Relaxed surfaces of TiB4Al3Ag7Cd3 (P3m1)

Miller indices refer to the conventional cell with roughly a = 3.0 Å, c = 34.6 Å. A slab's termination, or an adsorbate's site, needn't be the most stable one. Unless it was free, the lattice is the bulk crystal's, which may come from another functional.

A (0001) slab (7 Ag, 3 Al, 4 B, 3 Cd and 1 Ti atoms), relaxed in r2SCAN with the first 12 atoms held:
18
Lattice="2.9836 0 0 -1.4918 2.5839 0 0 0 46.8119" pbc="T T F"
Ti 0 0 12.787
B 0 1.723 14.427
B 1.492 0.861 14.477
Al 0 0 16.068
Al 0 1.723 18.262
Ag 1.492 0.861 20.375
Ag 0 0 22.713
Cd 0 1.723 25.138
Ag 1.492 0.861 27.559
Ag 0 0 29.88
Cd 0 1.723 32.303
Ag 1.492 0.861 34.726
Ag 1.492 0.861 7.401
Al 0 0 9.509
B 1.492 0.861 11.107
B 0 1.723 11.107
Ag 0 0 37.042
Cd 0 1.723 39.549

A (0001) slab (7 Ag, 3 Al, 4 B, 3 Cd and 1 Ti atoms), relaxed in r2SCAN with the first 14 atoms held:
18
Lattice="2.9836 0 0 -1.4918 2.5839 0 0 0 46.8392" pbc="T T F"
Al 0 0 11.947
B 1.492 0.861 13.558
B 0 1.723 13.551
Ti 0 0 15.232
B 1.492 0.861 16.923
B 0 1.723 16.872
Al 0 0 18.513
Al 0 1.723 20.707
Ag 1.492 0.861 22.821
Ag 0 0 25.158
Cd 0 1.723 27.583
Ag 1.492 0.861 30.004
Ag 0 0 32.325
Cd 0 1.723 34.749
Cd 0 1.723 7.277
Ag 1.492 0.861 9.801
Ag 1.492 0.861 37.16
Ag 0 0 39.451
